Relaxed structures: P213 RhSi(110) on Pnma LaLuO3(100)

3 cells of RhSi(110) on 2 of LaLuO3(100), with [1-11] along [010]; the film is strained by +2.4% and +0.9% in the plane and −1.0% along its normal. The learned potential PET-MAD placed the film on the substrate, for up to three pairs of terminations. DFT then relaxed up to 6 Å on each side of the interface, with the rest of the substrate held and the rest of the film rigid, and the same atoms of each slab alone.

The interface (28 La, 28 Lu, 84 O, 48 Rh and 48 Si atoms), relaxed in r2SCAN+rVV10:
236
Lattice="0 8.2952 0 -11.5556 0 0 0 0 48" pbc="T T F"
O -7.862 0.135 7.346
O -2.085 0.135 7.346
O -7.864 4.013 7.347
O -2.086 4.013 7.347
O -10.936 2.074 7.891
O -5.158 2.074 7.891
La -8.584 6.224 7.989
La -2.807 6.224 7.989
Lu -5.923 0.097 8.244
Lu -0.145 0.097 8.244
Lu -5.926 4.053 8.243
Lu -0.148 4.053 8.243
La -8.693 2.075 8.349
La -2.915 2.075 8.349
O -6.315 6.221 8.399
O -0.537 6.221 8.399
O -9.884 4.697 9.384
O -4.107 4.697 9.384
O -9.883 7.745 9.383
O -4.105 7.745 9.383
O -6.844 0.478 10.068
O -1.066 0.478 10.068
O -6.846 3.668 10.067
O -1.068 3.668 10.067
La -11.428 6.221 10.837
La -5.65 6.221 10.837
O -9.345 2.074 10.851
O -3.567 2.074 10.851
Lu -8.686 0.005 11.149
Lu -2.908 0.005 11.149
Lu -8.687 4.143 11.149
Lu -2.909 4.143 11.149
O -8.004 6.222 11.404
O -2.226 6.222 11.404
La -5.848 2.074 11.509
La -0.07 2.074 11.509
O -10.425 4.659 12.356
O -4.647 4.659 12.356
O -10.425 7.784 12.356
O -4.647 7.784 12.356
O -7.536 0.511 12.984
O -1.758 0.511 12.984
O -7.536 3.636 12.984
O -1.758 3.636 12.984
O -10.883 2.074 13.878
O -5.105 2.074 13.878
La -8.746 6.221 13.87
La -2.969 6.221 13.87
Lu -5.778 0 14.159
Lu 0 0 14.159
Lu -5.778 4.148 14.159
Lu 0 4.148 14.159
La -8.587 2.074 14.448
La -2.809 2.074 14.448
O -6.451 6.221 14.441
O -0.673 6.221 14.441
O -9.797 4.659 15.334
O -4.02 4.659 15.334
O -9.797 7.784 15.334
O -4.02 7.784 15.334
O -6.909 0.511 15.962
O -1.131 0.511 15.962
O -6.909 3.636 15.962
O -1.131 3.636 15.962
La -11.476 6.221 16.848
La -5.698 6.221 16.848
O -9.34 2.074 16.856
O -3.562 2.074 16.856
Lu -8.667 0 17.137
Lu -2.889 0 17.137
Lu -8.667 4.148 17.137
Lu -2.889 4.148 17.137
La -5.857 2.074 17.427
La -0.08 2.074 17.427
O -7.994 6.221 17.419
O -2.216 6.221 17.419
O -10.425 4.659 18.312
O -4.647 4.659 18.312
O -10.425 7.784 18.312
O -4.647 7.784 18.312
O -7.536 0.511 18.941
O -1.758 0.511 18.941
O -7.536 3.636 18.941
O -1.758 3.636 18.941
O -10.883 2.074 19.834
O -5.105 2.074 19.834
La -8.746 6.221 19.826
La -2.969 6.221 19.826
Lu -5.778 0 20.116
Lu 0 0 20.116
Lu -5.778 4.148 20.116
Lu 0 4.148 20.116
La -8.587 2.074 20.405
La -2.809 2.074 20.405
O -6.451 6.221 20.397
O -0.673 6.221 20.397
O -9.797 4.659 21.291
O -4.02 4.659 21.291
O -9.797 7.784 21.291
O -4.02 7.784 21.291
O -6.9 0.514 21.908
O -1.134 0.537 21.927
O -6.888 3.637 21.905
O -1.114 3.654 21.924
O -3.546 2.084 22.784
O -9.269 2.077 22.853
La -11.494 6.207 22.916
La -5.718 6.21 22.868
Lu -8.634 4.14 23.043
Lu -8.656 8.289 23.036
Lu -2.905 0.035 23.05
Lu -2.884 4.128 23.06
O -2.281 6.234 23.199
O -8.089 6.215 23.318
La -5.845 2.074 23.394
La -0.031 2.111 23.36
O -10.463 8.046 24.184
O -10.366 4.436 24.295
O -4.599 4.637 24.283
O -4.658 7.819 24.272
O -7.506 0.454 24.882
O -7.411 3.606 24.85
O -1.77 3.707 24.946
O -1.957 0.391 25.028
O -0.471 6.208 25.461
La -2.858 6.252 25.565
O -4.99 2.028 25.711
La -8.653 6.17 25.693
O -11.213 2.082 25.769
O -6.472 6.192 25.843
La -8.86 2.037 26.002
Lu -0.092 8.215 25.962
Lu -5.713 4.206 26.08
Lu -11.541 4.251 26.108
Lu -5.768 8.236 26.052
La -2.832 2.153 26.413
O -9.667 7.997 26.948
O -9.456 4.27 26.959
O -3.645 4.49 27.054
O -4.305 7.226 27.233
Si -2.406 4.872 28.308
Si -6.46 2.372 28.391
Si -10.228 7.625 28.468
Si -8.957 4.074 28.591
Si -4.795 6.848 28.803
Rh -0.937 6.906 28.77
Rh -4.867 4.212 28.947
Si -0.991 1.117 28.967
Rh -8.617 1.62 29.023
Rh -7.242 5.711 29.472
Rh -11.05 2.931 29.613
Rh -6.149 0.333 29.698
Rh -3.232 0.269 29.671
Rh -2.328 3.064 29.786
Rh -10.025 5.795 29.823
Si -4.522 2.176 30.321
Si -8.313 7.727 30.306
Si -0.651 4.941 30.37
Rh -3.056 5.819 30.407
Rh -10.734 0.246 30.517
Rh -6.823 3.061 30.622
Si -1.512 7.722 31.04
Si -9.288 2.269 31.143
Si -5.483 5.039 31.076
Si -0.642 2.239 31.538
Si -8.296 5.022 31.486
Si -4.506 7.81 31.499
Si -6.739 1.231 32.144
Rh -2.881 1.517 32.137
Si -2.911 4.017 32.099
Rh -10.567 4.225 32.128
Rh -6.726 6.999 32.075
Si -10.588 6.749 32.163
Rh -1.351 5.873 32.723
Rh -9.053 0.358 32.76
Rh -5.178 3.14 32.804
Rh -0.381 0.342 33.088
Rh -8.059 3.124 33.13
Rh -4.22 5.906 33.068
Rh -4.994 0.366 33.727
Si -10.323 2.265 33.721
Rh -1.143 3.131 33.727
Si -6.471 5.03 33.721
Rh -8.846 5.896 33.727
Si -2.619 7.795 33.721
Si -3.478 2.271 34.331
Si -11.182 5.036 34.331
Si -7.33 7.801 34.331
Si -6.359 2.267 34.771
Si -2.507 5.032 34.771
Si -10.211 7.797 34.771
Si -0.948 1.26 35.373
Rh -8.647 1.46 35.369
Si -8.652 4.025 35.373
Rh -4.795 4.224 35.369
Si -4.8 6.79 35.373
Rh -0.943 6.99 35.369
Rh -3.252 0.361 35.963
Rh -10.956 3.126 35.963
Rh -7.104 5.891 35.963
Rh -6.138 0.36 36.332
Rh -2.286 3.126 36.332
Rh -9.99 5.891 36.332
Rh -10.753 0.361 36.964
Si -4.567 2.277 36.974
Rh -6.901 3.126 36.964
Si -0.715 5.042 36.974
Rh -3.049 5.891 36.964
Si -8.419 7.807 36.974
Si -9.27 2.235 37.58
Si -5.418 5 37.58
Si -1.566 7.765 37.58
Si -0.63 2.26 38
Si -8.333 5.025 38
Si -4.481 7.79 38
Rh -2.925 1.486 38.511
Rh -10.629 4.251 38.511
Rh -6.777 7.016 38.511
Si -6.756 1.31 38.802
Si -2.905 4.075 38.802
Si -10.608 6.84 38.802
Rh -9.044 0.351 39.319
Rh -5.192 3.116 39.319
Rh -1.34 5.881 39.319
Rh -0.493 0.345 39.493
Rh -8.197 3.111 39.493
Rh -4.345 5.876 39.493
Si -10.401 2.197 40.064
Si -6.549 4.962 40.064
Si -2.697 7.727 40.064
Rh -4.953 0.351 40.169
Rh -1.101 3.116 40.169
Rh -8.805 5.881 40.169
Si -3.401 2.236 40.693
Si -11.104 5.001 40.693
Si -7.252 7.766 40.693

The strained slab of P213 RhSi(110) alone (48 Rh and 48 Si atoms), relaxed in r2SCAN+rVV10:
96
Lattice="0 8.2952 0 -11.5556 0 0 0 0 25.6" pbc="T T F"
Si -6.345 2.357 6.632
Si -2.493 5.123 6.632
Si -10.197 7.888 6.632
Rh -8.62 1.478 7.17
Rh -4.768 4.243 7.17
Rh -0.917 7.008 7.17
Si -1.015 1.192 7.255
Si -8.718 3.957 7.255
Si -4.867 6.722 7.255
Rh -3.262 0.226 7.851
Rh -10.966 2.991 7.851
Rh -7.114 5.756 7.851
Rh -6.129 0.354 8.03
Rh -2.277 3.119 8.03
Rh -9.98 5.884 8.03
Si -4.456 2.209 8.558
Si -0.604 4.974 8.558
Si -8.308 7.739 8.558
Rh -10.719 0.302 8.828
Rh -6.866 3.067 8.828
Rh -3.015 5.832 8.828
Si -9.234 2.24 9.341
Si -5.382 5.005 9.341
Si -1.53 7.771 9.341
Si -0.594 2.28 9.767
Si -8.298 5.045 9.767
Si -4.446 7.81 9.767
Si -6.7 1.227 10.377
Rh -2.834 1.48 10.379
Si -2.849 3.992 10.377
Rh -10.538 4.245 10.379
Si -10.552 6.757 10.377
Rh -6.686 7.01 10.379
Rh -9.01 0.365 11.017
Rh -5.158 3.131 11.017
Rh -1.306 5.896 11.017
Rh -0.337 0.366 11.37
Rh -8.041 3.131 11.37
Rh -4.189 5.896 11.37
Rh -4.964 0.372 11.984
Si -10.293 2.271 11.977
Rh -1.112 3.137 11.984
Si -6.441 5.036 11.977
Rh -8.816 5.902 11.984
Si -2.589 7.801 11.977
Si -3.448 2.277 12.587
Si -11.152 5.042 12.587
Si -7.3 7.807 12.587
Si -6.328 2.273 13.027
Si -2.476 5.038 13.027
Si -10.18 7.804 13.027
Si -0.917 1.266 13.629
Rh -8.616 1.466 13.626
Si -8.621 4.031 13.629
Rh -4.764 4.231 13.626
Si -4.769 6.796 13.629
Rh -0.913 6.996 13.626
Rh -3.221 0.368 14.219
Rh -10.925 3.133 14.219
Rh -7.073 5.898 14.219
Rh -6.107 0.367 14.588
Rh -2.255 3.132 14.588
Rh -9.959 5.897 14.588
Rh -10.722 0.367 15.22
Si -4.537 2.283 15.231
Rh -6.87 3.132 15.22
Si -0.685 5.048 15.231
Rh -3.018 5.898 15.22
Si -8.389 7.814 15.231
Si -9.239 2.241 15.836
Si -5.387 5.006 15.836
Si -1.535 7.772 15.836
Si -0.599 2.267 16.256
Si -8.303 5.032 16.256
Si -4.451 7.797 16.256
Rh -2.895 1.492 16.767
Rh -10.599 4.257 16.767
Rh -6.747 7.022 16.767
Si -6.726 1.316 17.058
Si -2.874 4.081 17.058
Si -10.578 6.846 17.058
Rh -9.013 0.357 17.575
Rh -5.161 3.123 17.575
Rh -1.309 5.888 17.575
Rh -0.463 0.352 17.749
Rh -8.166 3.117 17.749
Rh -4.314 5.882 17.749
Si -10.37 2.204 18.321
Si -6.519 4.969 18.321
Si -2.667 7.734 18.321
Rh -4.922 0.358 18.426
Rh -1.07 3.123 18.426
Rh -8.774 5.888 18.426
Si -3.37 2.242 18.949
Si -11.074 5.007 18.949
Si -7.222 7.772 18.949
